Relaxed structures from a DFT study of the (20-25)[1-210] symmetric tilt grain boundary in hcp Zr

They can include metastable forms and reference structures, such as a clean host or a free molecule. Learned potentials proposed many of the starting structures, and made any amorphous part.

One form of the boundary (Zr68), relaxed in r2SCAN:
68
Lattice="3.2451 0 0 1.6225 17.4271 0 0 0 28.2221" pbc="T T T"
Zr 0.87 6.326 0.262
Zr 2.552 16.385 0.689
Zr 2.535 11.93 0.775
Zr 2.528 4.016 1.687
Zr 2.57 8.701 1.792
Zr 4.164 14.189 2.334
Zr 2.528 1.072 2.552
Zr 0.92 6.359 3.325
Zr 4.165 11.068 3.321
Zr 2.528 16.355 4.094
Zr 0.919 3.238 4.313
Zr 2.57 8.726 4.854
Zr 2.528 13.411 4.96
Zr 2.535 5.497 5.871
Zr 2.552 1.042 5.957
Zr 4.115 11.101 6.385
Zr 4.098 15.646 6.849
Zr 1.014 7.783 7.311
Zr 0.945 3.263 7.534
Zr 2.443 13.398 8.122
Zr 0.833 0.297 8.785
Zr 2.515 10.1 8.765
Zr 2.906 5.567 9.01
Zr 2.434 2.673 10.379
Zr 0.811 7.967 10.379
Zr 4.056 12.219 10.379
Zr 4.056 15.386 10.379
Zr 1.962 5.567 11.747
Zr 0.789 0.297 11.972
Zr 2.352 10.1 11.993
Zr 2.424 13.398 12.636
Zr 0.677 3.263 13.223
Zr 3.853 7.783 13.446
Zr 4.015 15.646 13.908
Zr 3.998 11.101 14.373
Zr 2.316 1.042 14.8
Zr 2.333 5.497 14.887
Zr 2.34 13.411 15.798
Zr 2.298 8.726 15.903
Zr 0.703 3.238 16.445
Zr 2.339 16.355 16.663
Zr 0.703 6.359 17.432
Zr 3.948 11.068 17.436
Zr 2.339 1.072 18.205
Zr 3.948 14.189 18.424
Zr 2.298 8.701 18.965
Zr 2.34 4.016 19.071
Zr 2.333 11.93 19.982
Zr 2.316 16.385 20.068
Zr 0.753 6.326 20.496
Zr 0.77 1.781 20.96
Zr 3.853 9.644 21.422
Zr 3.922 14.164 21.645
Zr 2.424 4.029 22.233
Zr 2.352 7.327 22.876
Zr 4.034 17.13 22.896
Zr 1.962 11.86 23.121
Zr 0.811 2.041 24.49
Zr 0.811 5.209 24.49
Zr 4.056 9.46 24.49
Zr 2.434 14.754 24.49
Zr 2.906 11.86 25.858
Zr 2.515 7.327 26.104
Zr 4.078 17.13 26.083
Zr 2.443 4.029 26.747
Zr 4.19 14.164 27.334
Zr 1.014 9.644 27.557
Zr 0.853 1.781 28.019

One form of the boundary (Zr68), relaxed in r2SCAN:
68
Lattice="3.2451 0 0 1.6225 17.4271 0 0 0 28.2223" pbc="T T T"
Zr 1.632 12.743 0.167
Zr 1.757 5.451 0.754
Zr 1.827 0.931 0.977
Zr 3.287 10.495 1.439
Zr 3.304 15.04 1.904
Zr 3.364 7.671 2.332
Zr 3.347 3.216 2.418
Zr 1.717 12.73 3.329
Zr 1.759 17.415 3.435
Zr 1.731 5.476 3.976
Zr 1.717 9.786 4.194
Zr 1.732 2.355 4.963
Zr 3.354 15.072 4.968
Zr 3.34 7.641 5.737
Zr 3.354 11.951 5.955
Zr 0.137 0.012 6.496
Zr 3.34 4.697 6.602
Zr 1.724 14.211 7.513
Zr 1.741 9.756 7.599
Zr 1.682 2.387 8.027
Zr 1.664 6.932 8.492
Zr 3.45 16.497 8.954
Zr 3.38 11.976 9.176
Zr 3.254 4.684 9.764
Zr 3.328 1.387 10.407
Zr 3.267 9.011 10.427
Zr 2.096 14.28 10.652
Zr 1.623 3.505 12.021
Zr 1.623 6.672 12.021
Zr 1.623 11.387 12.021
Zr 3.245 16.681 12.021
Zr 4.394 14.28 13.39
Zr 3.162 1.387 13.635
Zr 3.223 9.011 13.615
Zr 3.236 4.684 14.278
Zr 3.11 11.976 14.866
Zr 3.04 16.497 15.088
Zr 1.581 6.932 15.55
Zr 1.563 2.387 16.015
Zr 1.504 9.756 16.443
Zr 1.521 14.211 16.529
Zr 3.151 4.697 17.44
Zr 3.108 0.012 17.546
Zr 3.136 11.951 18.087
Zr 3.15 7.641 18.305
Zr 1.513 2.355 19.079
Zr 3.136 15.072 19.074
Zr 1.528 9.786 19.848
Zr 1.514 5.476 20.066
Zr 4.731 17.415 20.607
Zr 1.528 12.73 20.713
Zr 3.143 3.216 21.624
Zr 3.127 7.671 21.71
Zr 3.186 15.04 22.138
Zr 3.204 10.495 22.603
Zr 1.418 0.931 23.065
Zr 1.488 5.451 23.288
Zr 1.613 12.743 23.875
Zr 1.601 8.416 24.539
Zr 1.539 16.041 24.518
Zr 2.771 3.147 24.763
Zr 1.623 0.746 26.132
Zr 3.245 6.04 26.132
Zr 3.245 10.755 26.132
Zr 3.245 13.922 26.132
Zr 0.474 3.147 27.501
Zr 1.644 8.416 27.726
Zr 1.706 16.041 27.746

One form of the boundary (Zr68), relaxed in r2SCAN:
68
Lattice="3.2451 0 0 1.6225 17.4271 0 0 0 28.2222" pbc="T T T"
Zr 1.522 14.211 0.101
Zr 1.505 9.756 0.187
Zr 1.564 2.387 0.615
Zr 1.581 6.932 1.079
Zr 3.042 16.496 1.541
Zr 3.111 11.976 1.764
Zr 3.235 4.684 2.351
Zr 3.164 1.387 2.995
Zr 3.223 9.011 3.015
Zr 4.395 14.28 3.24
Zr 1.623 3.505 4.609
Zr 1.623 6.672 4.609
Zr 1.623 11.387 4.609
Zr 3.245 16.68 4.609
Zr 2.095 14.28 5.977
Zr 3.326 1.387 6.222
Zr 3.267 9.011 6.202
Zr 3.255 4.684 6.866
Zr 3.379 11.976 7.453
Zr 3.448 16.496 7.676
Zr 1.664 6.932 8.138
Zr 1.681 2.387 8.602
Zr 1.74 9.756 9.03
Zr 1.723 14.211 9.116
Zr 3.339 4.697 10.027
Zr 0.136 0.012 10.133
Zr 3.353 11.952 10.675
Zr 3.339 7.641 10.893
Zr 1.731 2.355 11.666
Zr 3.353 15.072 11.662
Zr 1.717 9.786 12.435
Zr 1.73 5.476 12.653
Zr 1.758 17.415 13.195
Zr 1.716 12.73 13.301
Zr 3.346 3.216 14.212
Zr 3.363 7.671 14.298
Zr 3.303 15.04 14.726
Zr 3.287 10.495 15.19
Zr 1.825 0.931 15.652
Zr 1.756 5.451 15.875
Zr 1.632 12.743 16.462
Zr 1.644 8.416 17.126
Zr 1.704 16.04 17.106
Zr 0.473 3.147 17.351
Zr 1.623 0.747 18.72
Zr 3.245 6.041 18.72
Zr 3.245 10.755 18.72
Zr 3.245 13.922 18.72
Zr 2.773 3.147 20.088
Zr 1.601 8.416 20.313
Zr 1.541 16.04 20.334
Zr 1.613 12.743 20.977
Zr 1.489 5.451 21.564
Zr 1.42 0.931 21.787
Zr 3.204 10.495 22.249
Zr 3.187 15.04 22.713
Zr 3.127 7.671 23.141
Zr 3.144 3.216 23.227
Zr 1.529 12.73 24.139
Zr 4.732 17.415 24.244
Zr 1.515 5.476 24.786
Zr 1.528 9.786 25.004
Zr 1.514 2.355 25.773
Zr 3.137 15.072 25.777
Zr 3.151 7.641 26.546
Zr 3.137 11.952 26.765
Zr 3.109 0.012 27.306
Zr 3.151 4.697 27.412

One form of the boundary (Zr72), relaxed in r2SCAN:
72
Lattice="3.2451 0 0 1.6225 17.4271 0 0 0 29.9159" pbc="T T T"
Zr 1.529 1.514 0.12
Zr 1.535 6.075 0.256
Zr 3.158 11.352 0.86
Zr 3.151 15.913 0.997
Zr 3.161 3.835 1.826
Zr 3.142 8.251 1.88
Zr 1.503 13.615 2.459
Zr 3.17 0.86 2.718
Zr 1.534 10.455 3.461
Zr 1.513 6.018 3.576
Zr 3.196 15.954 4.059
Zr 1.584 3.169 4.563
Zr 3.058 12.702 4.951
Zr 3.127 8.233 5.149
Zr 3.235 0.875 5.798
Zr 3.226 5.265 6.44
Zr 1.557 15.002 6.444
Zr 1.184 10.501 6.642
Zr 1.622 2.916 8.037
Zr 1.622 7.624 8.036
Zr 3.249 12.855 8.039
Zr 3.245 17.139 8.037
Zr 2.063 10.5 9.432
Zr 3.263 5.265 9.634
Zr 1.69 15.003 9.631
Zr 3.253 0.875 10.277
Zr 3.363 8.233 10.925
Zr 3.431 12.702 11.124
Zr 1.659 3.17 11.511
Zr 3.295 15.955 12.017
Zr 1.732 6.019 12.499
Zr 1.711 10.455 12.613
Zr 3.32 0.861 13.357
Zr 1.742 13.615 13.616
Zr 3.329 3.835 14.248
Zr 3.348 8.251 14.195
Zr 3.339 15.913 15.078
Zr 3.333 11.352 15.214
Zr 1.71 6.075 15.818
Zr 1.716 1.514 15.955
Zr 1.726 9.176 16.838
Zr 1.707 13.592 16.784
Zr 3.364 3.812 17.417
Zr 1.697 16.567 17.676
Zr 3.334 6.972 18.419
Zr 3.354 11.409 18.534
Zr 1.672 1.473 19.017
Zr 3.283 14.258 19.521
Zr 1.809 4.726 19.909
Zr 1.74 9.194 20.107
Zr 1.633 16.552 20.756
Zr 3.311 2.425 21.402
Zr 1.641 12.162 21.398
Zr 3.684 6.926 21.6
Zr 1.623 0.288 22.995
Zr 1.619 4.572 22.997
Zr 3.246 9.803 22.994
Zr 3.246 14.511 22.995
Zr 2.804 6.927 24.39
Zr 3.178 2.424 24.589
Zr 1.604 12.162 24.592
Zr 1.615 16.552 25.235
Zr 1.505 9.194 25.883
Zr 1.436 4.726 26.082
Zr 3.208 14.257 26.469
Zr 1.573 1.472 26.975
Zr 3.135 11.409 27.457
Zr 3.157 6.972 27.571
Zr 1.548 16.566 28.315
Zr 3.126 3.812 28.574
Zr 1.52 9.176 29.153
Zr 1.539 13.592 29.206

The cleaved cell (Zr68, net moment 1.8 μB), relaxed in r2SCAN:
68
Lattice="3.2451 0 0 1.6225 17.4271 0 0 0 41.2221" pbc="T T F"
Zr 3.01 5.57 6.254
Zr 1.387 7.737 7.527
Zr 1.387 3.677 7.863
Zr 3.01 16.924 7.919
Zr 3.01 10.212 8.394
Zr 3.01 13.764 8.679
Zr 3.01 5.967 9.44
Zr 3.01 1.488 9.522
Zr 4.632 15.844 10.309
Zr 1.387 11.741 10.362
Zr 1.387 8.447 10.808
Zr 1.387 3.814 11.063
Zr 1.387 0.745 12.042
Zr 3.01 13.795 12.024
Zr 3.01 6.213 12.543
Zr 3.01 10.612 12.775
Zr 4.632 15.994 13.602
Zr 3.01 3.054 13.669
Zr 1.387 8.369 14.227
Zr 1.387 12.863 14.536
Zr 1.387 0.818 15.231
Zr 1.387 5.364 15.22
Zr 3.01 10.59 15.98
Zr 3.01 15.162 16.164
Zr 3.01 3.113 16.819
Zr 3.01 7.589 16.912
Zr 1.387 12.879 17.672
Zr 3.01 0.025 17.816
Zr 1.387 5.348 18.466
Zr 1.387 9.846 18.621
Zr 3.01 15.163 19.333
Zr 1.387 2.306 19.442
Zr 3.01 7.588 20.141
Zr 3.01 12.127 20.29
Zr 3.01 0.021 20.983
Zr 3.01 4.556 21.108
Zr 1.387 9.852 21.805
Zr 1.387 14.407 21.947
Zr 1.387 2.285 22.642
Zr 1.387 6.814 22.773
Zr 3.01 12.126 23.466
Zr 3.01 16.679 23.611
Zr 3.01 4.542 24.312
Zr 3.01 9.082 24.426
Zr 1.387 14.406 25.125
Zr 3.01 1.512 25.285
Zr 1.387 6.801 25.959
Zr 1.387 11.359 26.078
Zr 3.01 16.673 26.816
Zr 1.387 3.769 26.959
Zr 3.01 9.063 27.593
Zr 3.01 13.637 27.751
Zr 3.01 1.517 28.468
Zr 3.01 6.034 28.598
Zr 1.387 11.347 29.211
Zr 4.632 15.869 29.418
Zr 1.387 3.825 30.227
Zr 1.387 8.213 30.217
Zr 3.01 13.518 31.022
Zr 1.387 0.766 31.081
Zr 3.01 6.116 31.817
Zr 3.01 10.513 31.809
Zr 4.632 15.853 32.544
Zr 3.01 2.888 32.74
Zr 1.387 8.44 33.31
Zr 1.387 12.755 33.586
Zr 1.387 0.483 34.177
Zr 3.01 14.95 34.969

The cleaved cell (Zr68, net moment 0.1 μB), relaxed in r2SCAN under constraints:
68
Lattice="3.2451 0 0 1.6225 17.4271 0 0 0 41.2221" pbc="T T F"
Zr 2.326 5.834 7.09
Zr 2.328 10.03 7.072
Zr 0.707 0.091 7.798
Zr 2.331 13.188 7.882
Zr 0.708 3.39 8.501
Zr 3.947 7.92 8.634
Zr 3.951 15.437 9.395
Zr 3.957 11.066 9.489
Zr 2.332 5.501 10.115
Zr 2.332 1.119 10.154
Zr 2.324 13.272 11.112
Zr 2.327 8.757 11.183
Zr 0.711 3.324 11.737
Zr 2.335 16.331 11.962
Zr 0.703 6.359 12.714
Zr 3.948 11.068 12.718
Zr 2.339 1.072 13.487
Zr 3.948 14.189 13.706
Zr 2.298 8.701 14.247
Zr 2.34 4.016 14.353
Zr 2.333 11.93 15.264
Zr 2.316 16.385 15.35
Zr 0.753 6.326 15.778
Zr 0.77 1.781 16.242
Zr 3.853 9.644 16.704
Zr 3.922 14.164 16.927
Zr 2.424 4.029 17.515
Zr 2.352 7.327 18.158
Zr 4.034 17.13 18.178
Zr 1.962 11.86 18.403
Zr 0.811 2.041 19.772
Zr 0.811 5.209 19.772
Zr 4.056 9.46 19.772
Zr 2.434 14.754 19.772
Zr 2.906 11.86 21.14
Zr 2.515 7.327 21.386
Zr 4.078 17.13 21.365
Zr 2.443 4.029 22.029
Zr 4.19 14.164 22.616
Zr 1.014 9.644 22.839
Zr 0.853 1.781 23.301
Zr 0.87 6.326 23.766
Zr 2.552 16.385 24.193
Zr 2.535 11.93 24.28
Zr 2.528 4.016 25.191
Zr 2.57 8.701 25.296
Zr 4.164 14.189 25.838
Zr 2.528 1.072 26.056
Zr 0.92 6.359 26.83
Zr 4.165 11.068 26.825
Zr 2.534 16.332 27.558
Zr 0.91 3.335 27.813
Zr 2.539 8.71 28.401
Zr 2.545 13.319 28.469
Zr 2.534 1.122 29.326
Zr 2.535 5.628 29.43
Zr 4.162 11.027 29.95
Zr 4.167 15.505 30.192
Zr 0.912 7.8 31.008
Zr 0.912 3.405 31.058
Zr 2.543 13.274 31.731
Zr 0.915 0.285 31.895
Zr 2.537 10.169 32.511
Zr 2.536 5.71 32.66
Zr 2.536 2.433 33.43
Zr 4.161 15.367 33.362
Zr 0.916 8.134 34.074
Zr 4.162 12.213 34.15

The cleaved cell (Zr68, net moment 1 μB), relaxed in r2SCAN under constraints:
68
Lattice="3.2451 0 0 1.6225 17.4271 0 0 0 41.2221" pbc="T T F"
Zr 3.96 7.987 6.313
Zr 2.329 10.163 7.697
Zr 2.33 5.84 7.806
Zr 0.708 0.026 8.602
Zr 2.331 13.321 8.69
Zr 0.712 3.283 9.349
Zr 3.942 7.952 9.397
Zr 3.95 15.432 10.23
Zr 3.957 11.102 10.267
Zr 2.332 5.527 10.818
Zr 2.336 1.099 10.975
Zr 2.326 13.267 11.917
Zr 2.326 8.74 11.961
Zr 0.711 3.339 12.522
Zr 2.336 16.327 12.794
Zr 0.703 6.359 13.505
Zr 3.948 11.068 13.509
Zr 2.339 1.072 14.278
Zr 3.948 14.189 14.496
Zr 2.298 8.701 15.038
Zr 2.34 4.016 15.143
Zr 2.333 11.93 16.055
Zr 2.316 16.385 16.141
Zr 0.753 6.326 16.569
Zr 0.77 1.781 17.033
Zr 3.853 9.644 17.495
Zr 3.922 14.164 17.718
Zr 2.424 4.029 18.305
Zr 2.352 7.327 18.948
Zr 4.034 17.13 18.969
Zr 1.962 11.86 19.194
Zr 0.811 2.041 20.562
Zr 0.811 5.209 20.562
Zr 4.056 9.46 20.562
Zr 2.434 14.754 20.562
Zr 2.906 11.86 21.931
Zr 2.515 7.327 22.176
Zr 4.078 17.13 22.156
Zr 2.443 4.029 22.82
Zr 4.19 14.164 23.407
Zr 1.014 9.644 23.63
Zr 0.853 1.781 24.092
Zr 0.87 6.326 24.556
Zr 2.552 16.385 24.984
Zr 2.535 11.93 25.07
Zr 2.528 4.016 25.981
Zr 2.57 8.701 26.087
Zr 4.164 14.189 26.629
Zr 2.528 1.072 26.847
Zr 0.92 6.359 27.62
Zr 4.165 11.068 27.616
Zr 2.534 16.315 28.295
Zr 0.911 3.363 28.601
Zr 2.538 8.733 29.218
Zr 2.545 13.258 29.248
Zr 2.534 1.114 30.054
Zr 2.536 5.661 30.248
Zr 4.16 10.944 30.938
Zr 4.166 15.5 30.889
Zr 0.91 3.38 31.79
Zr 0.914 7.897 31.809
Zr 2.539 13.346 32.491
Zr 0.914 0.255 32.59
Zr 2.534 5.526 33.358
Zr 2.537 10.284 33.505
Zr 4.158 15.47 34.138
Zr 2.535 2.349 34.188
Zr 4.162 12.475 34.909
